Relaxed structures: R-3m MgB9N(0001) on P3221 SiO2(10-10)

2 cells of MgB9N(0001) on 2 of SiO2(10-10), with [1-210] along [0001]; the film is strained by +2.8% and −1.7% in the plane and −0.2% along its normal. The learned potential PET-MAD placed the film on the substrate, for up to three pairs of terminations. DFT then relaxed up to 6 Å on each side of the interface, with the rest of the substrate held and the rest of the film rigid, and the same atoms of each slab alone.

The interface (108 B, 12 Mg, 12 N, 60 O and 30 Si atoms), relaxed in r2SCAN+rVV10:
222
Lattice="0 5.3827 0 -9.748 0 0 0 0 56" pbc="T T F"
O -5.275 4.505 7.562
O -0.401 4.505 7.562
Si -4.905 3.753 8.813
Si -0.031 3.753 8.813
O -5.613 2.419 9.355
O -0.739 2.419 9.355
O -8.673 4.196 9.909
O -3.799 4.196 9.909
O -7.62 1.178 10.499
O -2.746 1.178 10.499
Si -6.153 1.794 10.745
Si -1.279 1.794 10.745
Si -8.588 5.38 11.021
Si -3.714 5.38 11.021
O -5.193 0.599 11.251
O -0.319 0.599 11.251
O -6.186 2.972 11.847
O -1.312 2.972 11.847
O -8.052 4.76 12.404
O -3.178 4.76 12.404
Si -7.129 3.579 13.007
Si -2.255 3.579 13.007
O -8.072 2.396 13.572
O -3.198 2.396 13.572
O -6.204 4.193 14.172
O -1.33 4.193 14.172
O -5.219 1.19 14.74
O -0.345 1.19 14.74
Si -8.616 1.794 14.966
Si -3.742 1.794 14.966
Si -6.179 0 15.266
Si -1.305 0 15.266
O -7.656 0.604 15.492
O -2.782 0.604 15.492
O -8.641 2.984 16.061
O -3.767 2.984 16.061
O -5.636 4.779 16.659
O -0.762 4.779 16.659
Si -9.575 3.588 17.227
Si -4.701 3.588 17.227
O -5.636 2.398 17.795
O -0.762 2.398 17.795
O -8.641 4.193 18.393
O -3.767 4.193 18.393
O -7.656 1.19 18.962
O -2.782 1.19 18.962
Si -6.179 1.794 19.187
Si -1.305 1.794 19.187
Si -8.616 0 19.488
Si -3.742 0 19.488
O -5.219 0.604 19.713
O -0.345 0.604 19.713
O -6.204 2.984 20.282
O -1.33 2.984 20.282
O -8.073 4.779 20.88
O -3.199 4.779 20.88
Si -7.138 3.588 21.448
Si -2.264 3.588 21.448
O -8.073 2.398 22.016
O -3.199 2.398 22.016
O -6.204 4.193 22.614
O -1.33 4.193 22.614
O -5.219 1.19 23.182
O -0.345 1.19 23.182
Si -8.616 1.794 23.408
Si -3.742 1.794 23.408
Si -6.178 0.008 23.698
Si -1.295 5.38 23.708
O -7.658 0.598 23.926
O -2.772 0.606 23.922
O -8.659 2.96 24.509
O -3.833 2.94 24.56
O -5.592 4.849 25.095
O -0.727 4.776 25.09
Si -9.57 3.57 25.685
Si -4.779 3.592 25.697
O -5.917 2.537 26.192
O -0.828 2.457 26.29
O -8.515 4.103 26.794
O -2.976 1.106 27.01
O -3.947 4.076 26.993
O -7.975 1.255 27.332
Si -1.483 1.565 27.459
Si -6.496 1.847 27.5
O -0.579 0.227 27.779
Si -3.899 0.063 27.901
O -5.525 0.59 27.921
Si -8.719 5.28 27.908
O -1.522 2.365 28.875
O -6.389 2.728 28.909
B -3.305 0.214 29.736
B -8.284 4.721 29.743
Mg -1.405 4.187 29.809
B -6.73 3.696 29.897
Mg -5.599 0.985 29.991
B -1.888 1.3 30.035
B -8.642 3.303 30.234
B -3.442 1.758 30.313
B -8.846 0.254 31.189
B -0.698 1.142 31.207
B -8.896 2.043 31.223
B -4.036 2.967 31.23
B -5.59 3.886 31.182
B -3.96 4.737 31.157
N -1.31 3.858 31.933
N -6.182 1.183 31.959
B -7.681 1.169 32.24
B -0.506 5.107 32.249
B -5.418 2.444 32.264
B -0.527 2.606 32.255
B -2.809 3.868 32.26
B -5.39 5.304 32.256
B -1.353 1.168 32.894
B -3.66 2.436 32.902
B -8.539 2.613 32.907
B -6.246 3.885 32.897
B -8.536 5.117 32.884
B -3.658 5.306 32.877
N -2.868 1.177 33.224
N -7.746 3.868 33.234
B -0.167 0.293 33.918
B -8.367 1.174 33.933
B -0.167 2.054 33.923
B -5.051 2.995 33.92
B -3.494 3.879 33.932
B -5.041 4.753 33.917
B -5.669 0.317 35.163
B -7.195 1.176 35.181
B -5.661 2.038 35.167
B -0.795 3.008 35.163
B -2.321 3.868 35.181
B -0.787 4.729 35.167
Mg -2.896 1.175 35.318
Mg -7.769 3.866 35.318
Mg -9.443 1.179 36.464
Mg -4.569 3.87 36.464
B -6.668 0.311 36.616
B -5.142 1.182 36.607
B -6.667 2.035 36.618
B -1.794 3.003 36.616
B -0.268 3.873 36.607
B -1.793 4.727 36.618
B -2.405 0.294 37.869
B -3.959 1.177 37.85
B -2.405 2.056 37.867
B -7.279 2.985 37.869
B -8.833 3.869 37.85
B -7.279 4.747 37.867
N -9.45 1.179 38.552
N -4.576 3.87 38.552
B -1.205 1.173 38.894
B -8.655 2.43 38.891
B -3.785 2.619 38.889
B -6.079 3.864 38.894
B -3.781 5.122 38.891
B -8.659 5.31 38.889
B -4.63 1.18 39.533
B -6.923 2.426 39.538
B -2.054 2.614 39.535
B -9.504 3.872 39.533
B -2.049 5.118 39.538
B -6.928 5.306 39.535
N -6.132 1.175 39.873
N -1.258 3.866 39.873
B -3.428 0.296 40.559
B -1.877 1.178 40.578
B -3.431 2.059 40.557
B -8.302 2.987 40.559
B -6.752 3.87 40.578
B -8.305 4.751 40.557
B -8.918 0.317 41.807
B -0.696 1.176 41.824
B -8.91 2.038 41.81
B -4.044 3.008 41.807
B -5.57 3.868 41.824
B -4.036 4.729 41.81
Mg -6.145 1.175 41.962
Mg -1.271 3.866 41.962
Mg -2.944 1.179 43.108
Mg -7.818 3.87 43.108
B -0.169 0.311 43.26
B -8.391 1.182 43.251
B -0.168 2.035 43.262
B -5.043 3.003 43.26
B -3.517 3.873 43.251
B -5.043 4.727 43.262
B -5.668 0.293 44.508
B -7.21 1.177 44.481
B -5.666 2.057 44.507
B -0.794 2.984 44.508
B -2.336 3.868 44.481
B -0.792 4.748 44.507
N -2.974 1.174 45.2
N -7.848 3.866 45.2
B -2.175 2.424 45.542
B -7.047 2.617 45.543
B -7.048 5.115 45.542
B -2.173 5.309 45.543
B -4.481 1.174 45.557
B -9.355 3.865 45.557
B -7.894 1.175 46.132
B -3.019 3.866 46.132
B -0.453 2.43 46.178
B -5.326 2.61 46.178
B -5.327 5.121 46.178
B -0.452 5.301 46.178
N -9.401 1.174 46.438
N -4.527 3.865 46.438
B -6.696 0.299 47.244
B -6.698 2.05 47.244
B -1.822 2.991 47.244
B -1.824 4.741 47.244
B -5.179 1.174 47.255
B -0.305 3.866 47.255
B -2.524 0.385 48.362
B -3.927 1.175 48.39
B -2.52 1.962 48.363
B -7.398 3.077 48.362
B -8.801 3.867 48.39
B -7.394 4.654 48.363
Mg -8.924 1.169 48.451
Mg -4.05 3.86 48.451

The strained slab of R-3m MgB9N(0001) alone (108 B, 12 Mg and 12 N atoms), relaxed in r2SCAN+rVV10:
132
Lattice="0 5.3827 0 -9.748 0 0 0 0 32" pbc="T T F"
B -1.822 1.158 6.657
Mg -6.902 1.157 6.776
B -8.302 3.05 6.846
Mg -0.842 3.847 6.768
B -8.302 4.647 6.846
B -6.881 3.849 6.858
B -3.002 0.245 7.073
B -3.003 2.07 7.073
B -5.567 3.849 7.939
B -8.963 0.275 8.033
B -8.963 2.04 8.033
B -4.017 2.956 8.026
B -4.017 4.743 8.026
B -0.764 1.157 8.086
N -6.237 1.158 8.765
N -1.342 3.849 8.806
B -5.419 2.401 9.041
B -5.42 5.297 9.04
B -7.741 1.158 9.114
B -0.56 2.596 9.116
B -2.845 3.849 9.094
B -0.56 5.101 9.117
B -3.711 2.406 9.731
B -8.582 2.601 9.724
B -6.264 3.849 9.662
B -8.582 5.097 9.724
B -3.711 5.293 9.731
B -1.403 1.158 9.752
N -7.773 3.849 10.036
N -2.914 1.158 10.073
B -5.092 2.968 10.73
B -5.093 4.73 10.73
B -0.204 0.278 10.764
B -8.414 1.158 10.772
B -0.205 2.038 10.764
B -3.543 3.849 10.764
B -5.713 0.297 11.991
B -7.239 1.156 12.008
B -5.705 2.018 11.995
B -0.839 2.988 11.991
B -2.365 3.848 12.008
B -0.831 4.709 11.995
Mg -2.94 1.155 12.146
Mg -7.814 3.846 12.146
Mg -9.487 1.159 13.291
Mg -4.613 3.85 13.291
B -6.712 0.292 13.444
B -5.186 1.162 13.435
B -6.711 2.015 13.446
B -1.838 2.983 13.444
B -0.312 3.853 13.435
B -1.837 4.707 13.446
B -2.449 0.274 14.697
B -4.003 1.157 14.678
B -2.45 2.036 14.694
B -7.323 2.965 14.697
B -8.877 3.849 14.678
B -7.324 4.727 14.694
N -9.494 1.159 15.38
N -4.62 3.85 15.38
B -1.249 1.153 15.722
B -8.7 2.41 15.719
B -3.83 2.599 15.716
B -6.123 3.845 15.722
B -3.825 5.102 15.719
B -8.704 5.29 15.716
B -4.674 1.16 16.36
B -6.968 2.406 16.365
B -2.098 2.594 16.363
B -9.548 3.852 16.36
B -2.094 5.098 16.365
B -6.972 5.286 16.363
N -6.177 1.155 16.701
N -1.303 3.846 16.701
B -3.472 0.276 17.386
B -1.922 1.158 17.405
B -3.475 2.039 17.384
B -8.346 2.967 17.386
B -6.796 3.85 17.405
B -8.349 4.731 17.384
B -8.963 0.297 18.634
B -8.954 2.018 18.638
B -4.089 2.988 18.634
B -4.08 4.709 18.638
B -0.74 1.156 18.652
B -5.614 3.848 18.652
Mg -6.189 1.155 18.789
Mg -1.315 3.846 18.789
Mg -2.988 1.159 19.935
Mg -7.862 3.85 19.935
B -0.213 0.292 20.087
B -8.435 1.162 20.078
B -0.213 2.015 20.089
B -5.087 2.983 20.087
B -3.561 3.853 20.078
B -5.087 4.707 20.089
B -5.712 0.273 21.336
B -7.255 1.157 21.308
B -5.71 2.037 21.335
B -0.838 2.964 21.336
B -2.381 3.848 21.308
B -0.836 4.728 21.335
N -3.018 1.155 22.027
N -7.893 3.846 22.027
B -4.525 1.154 22.385
B -2.219 2.404 22.369
B -7.092 2.597 22.37
B -9.399 3.845 22.385
B -7.093 5.095 22.369
B -2.218 5.289 22.37
B -7.938 1.155 22.96
B -0.497 2.41 23.006
B -5.37 2.59 23.006
B -3.064 3.846 22.96
B -5.371 5.101 23.006
B -0.496 5.281 23.006
N -9.445 1.154 23.266
N -4.571 3.846 23.266
B -6.74 0.279 24.072
B -5.223 1.155 24.083
B -6.742 2.03 24.072
B -1.866 2.971 24.072
B -0.349 3.846 24.083
B -1.868 4.721 24.072
B -2.568 0.365 25.19
B -3.971 1.156 25.217
B -2.564 1.942 25.191
B -7.442 3.057 25.19
B -8.845 3.847 25.217
B -7.438 4.634 25.191
Mg -8.969 1.149 25.279
Mg -4.095 3.84 25.279

The interface (108 B, 12 Mg, 12 N, 60 O and 30 Si atoms), relaxed in r2SCAN+rVV10:
222
Lattice="0 5.3827 0 -9.748 0 0 0 0 53.76" pbc="T T F"
O -8.764 3.945 6.837
O -3.89 3.945 6.837
O -6.995 0.761 7.076
O -2.122 0.761 7.076
Si -8.28 5.165 7.627
Si -3.406 5.165 7.627
Si -5.91 1.584 7.845
Si -1.036 1.584 7.845
O -9.342 1.032 7.933
O -4.468 1.032 7.933
O -6.19 2.802 8.789
O -1.316 2.802 8.789
O -7.778 4.863 9.191
O -2.904 4.863 9.191
Si -7.112 3.586 9.886
Si -2.238 3.586 9.886
O -8.122 2.469 10.461
O -3.248 2.469 10.461
O -6.176 4.16 11.073
O -1.302 4.16 11.073
O -5.216 1.18 11.596
O -0.342 1.18 11.596
Si -8.619 1.802 11.841
Si -3.745 1.802 11.841
Si -6.179 0 12.142
Si -1.305 0 12.142
O -7.656 0.604 12.367
O -2.782 0.604 12.367
O -8.641 2.984 12.936
O -3.767 2.984 12.936
O -5.636 4.779 13.534
O -0.762 4.779 13.534
Si -9.575 3.588 14.102
Si -4.701 3.588 14.102
O -5.636 2.398 14.67
O -0.762 2.398 14.67
O -8.641 4.193 15.268
O -3.767 4.193 15.268
O -7.656 1.19 15.837
O -2.782 1.19 15.837
Si -6.179 1.794 16.062
Si -1.305 1.794 16.062
Si -8.616 0 16.363
Si -3.742 0 16.363
O -5.219 0.604 16.588
O -0.345 0.604 16.588
O -6.204 2.984 17.157
O -1.33 2.984 17.157
O -8.073 4.779 17.755
O -3.199 4.779 17.755
Si -7.138 3.588 18.323
Si -2.264 3.588 18.323
O -8.073 2.398 18.891
O -3.199 2.398 18.891
O -6.204 4.193 19.489
O -1.33 4.193 19.489
O -5.219 1.19 20.058
O -0.345 1.19 20.058
Si -8.616 1.794 20.284
Si -3.742 1.794 20.284
Si -6.179 0 20.584
Si -1.305 0 20.584
O -7.656 0.604 20.809
O -2.782 0.604 20.809
O -8.641 2.984 21.378
O -3.767 2.984 21.378
O -5.643 4.768 21.975
O -0.767 4.776 21.977
Si -9.619 3.548 22.524
Si -4.72 3.568 22.545
O -0.824 2.322 22.974
O -5.662 2.379 23.109
O -3.818 4.155 23.741
O -8.738 4.099 23.761
O -7.673 1.09 24.151
O -2.834 1.159 24.229
Si -1.37 1.804 24.404
Si -6.235 1.744 24.476
Si -8.687 5.371 24.754
Si -3.762 5.357 24.82
O -0.39 0.648 24.986
O -5.237 0.605 25.061
O -1.395 3.073 25.379
O -6.382 2.902 25.602
O -3.184 4.774 26.21
O -8.15 4.882 26.21
Si -2.015 3.737 26.736
Si -7.255 3.587 26.797
O -8.457 2.506 27.213
O -2.807 2.44 27.558
Mg -8.581 0.364 28.311
B -0.87 3.865 28.288
B -6.207 4.443 28.254
B -9.225 3.006 28.374
B -1.707 2.306 28.536
Mg -4.574 2.636 28.472
B -4.752 5.215 28.63
B -6.195 0.67 28.678
B -3.401 0.003 29.646
B -1.88 1.008 29.681
B -6.768 1.853 29.731
B -1.794 4.535 29.667
B -8.319 2.738 29.784
B -6.742 3.613 29.761
N -8.899 0.066 30.441
N -4.049 2.73 30.474
B -0.662 0.075 30.719
B -3.252 1.478 30.744
B -3.213 3.971 30.72
B -8.138 1.307 30.79
B -5.539 2.744 30.811
B -8.125 4.191 30.773
B -4.079 0.035 31.367
B -6.384 1.293 31.41
B -1.518 1.497 31.389
B -8.969 2.756 31.427
B -1.502 4.008 31.376
B -6.394 4.182 31.415
N -5.587 0.046 31.738
N -0.726 2.75 31.739
B -1.346 0.056 32.424
B -2.895 0.926 32.412
B -7.772 1.864 32.44
B -7.772 3.625 32.437
B -2.888 4.544 32.402
B -6.231 2.744 32.456
B -0.176 0.047 33.684
B -8.39 0.908 33.67
B -3.524 1.878 33.666
B -5.05 2.738 33.684
B -3.516 3.599 33.67
B -8.399 4.57 33.666
Mg -5.625 0.045 33.821
Mg -0.751 2.737 33.821
Mg -2.424 0.049 34.967
Mg -7.298 2.74 34.967
B -7.871 0.052 35.11
B -9.396 0.905 35.121
B -4.523 1.873 35.119
B -2.997 2.743 35.11
B -4.522 3.597 35.121
B -9.397 4.564 35.119
B -6.688 0.048 36.353
B -5.135 0.926 36.37
B -0.26 1.855 36.372
B -1.814 2.739 36.353
B -0.261 3.618 36.37
B -5.134 4.547 36.372
N -2.431 0.049 37.055
N -7.305 2.74 37.055
B -3.934 0.043 37.397
B -1.637 1.3 37.394
B -6.515 1.489 37.392
B -8.808 2.735 37.397
B -6.511 3.992 37.394
B -1.641 4.18 37.392
B -7.359 0.051 38.036
B -9.653 1.297 38.041
B -4.783 1.484 38.038
B -2.485 2.742 38.036
B -4.779 3.988 38.041
B -9.657 4.176 38.038
N -8.862 0.045 38.376
N -3.988 2.736 38.376
B -4.607 0.048 39.081
B -6.161 0.93 39.06
B -1.283 1.857 39.062
B -9.481 2.74 39.081
B -1.287 3.621 39.06
B -6.157 4.549 39.062
B -3.425 0.047 40.327
B -1.891 0.908 40.313
B -6.774 1.878 40.31
B -8.299 2.738 40.327
B -6.765 3.599 40.313
B -1.9 4.57 40.31
Mg -8.874 0.045 40.465
Mg -4 2.737 40.465
Mg -5.673 0.049 41.611
Mg -0.799 2.74 41.611
B -1.373 0.052 41.754
B -2.898 0.905 41.765
B -7.772 1.873 41.762
B -6.246 2.743 41.754
B -7.772 3.597 41.765
B -2.898 4.564 41.762
B -0.192 0.047 42.984
B -8.395 0.927 43.01
B -3.523 1.854 43.011
B -5.066 2.738 42.984
B -3.521 3.618 43.01
B -8.397 4.546 43.011
N -5.704 0.045 43.703
N -0.83 2.736 43.703
B -4.904 1.294 44.045
B -0.029 1.488 44.045
B -0.03 3.985 44.045
B -4.903 4.179 44.045
B -7.21 0.044 44.06
B -2.336 2.735 44.06
B -0.875 0.045 44.635
B -5.749 2.736 44.635
B -3.183 1.3 44.681
B -8.056 1.48 44.681
B -8.057 3.991 44.681
B -3.182 4.171 44.681
N -2.382 0.044 44.941
N -7.256 2.736 44.941
B -9.427 0.92 45.747
B -4.551 1.861 45.747
B -4.553 3.611 45.747
B -9.425 4.552 45.747
B -7.909 0.045 45.758
B -3.035 2.736 45.758
B -6.656 0.046 46.893
B -5.249 0.832 46.866
B -0.379 1.947 46.865
B -1.782 2.737 46.893
B -0.375 3.524 46.866
B -5.253 4.638 46.865
Mg -1.906 0.039 46.954
Mg -6.78 2.73 46.954
